Relaxed structures from a DFT study of gaseous InMe2I; name: iododimethylindium

They can include metastable forms and fragments. An ion may have rearranged or come apart. Learned potentials proposed many of the starting structures.

The neutral form of InMe2I (2 C, 6 H, 1 I and 1 In atoms, singlet), relaxed in ωB97X-D3(BJ):
10
pbc="F F F"
In 0.193 -0.375 0.151
C 0.916 0.187 -1.773
H 0.725 -0.627 -2.474
H 1.996 0.334 -1.716
H 0.447 1.099 -2.143
C -1.223 0.404 1.54
H -1.68 1.33 1.191
H -2.004 -0.341 1.706
H -0.724 0.584 2.493
I 1.354 -2.596 1.026

The cation of InMe2I (2 C, 6 H, 1 I and 1 In atoms, charge +1, doublet), relaxed in ωB97X-D3(BJ):
10
pbc="F F F"
In -0.013 0.028 -0.008
C 1.007 0.174 -1.834
H 0.762 -0.688 -2.454
H 2.082 0.192 -1.648
H 0.713 1.088 -2.349
C -1.254 0.396 1.642
H -1.79 1.333 1.496
H -1.969 -0.42 1.745
H -0.647 0.462 2.546
I 1.11 -2.567 0.866

The anion of InMe2I (2 C, 6 H, 1 I and 1 In atoms, charge -1, doublet), relaxed in ωB97X-D3(BJ):
10
pbc="F F F"
In -0.84 -0.182 -0.568
C -0.719 1.502 0.859
H -1.342 2.334 0.524
H 0.32 1.844 0.913
H -1.043 1.198 1.86
C 0.693 -1.731 -0.199
H 1.67 -1.245 -0.1
H 0.738 -2.435 -1.033
H 0.48 -2.287 0.721
I 0.045 1.001 -2.978
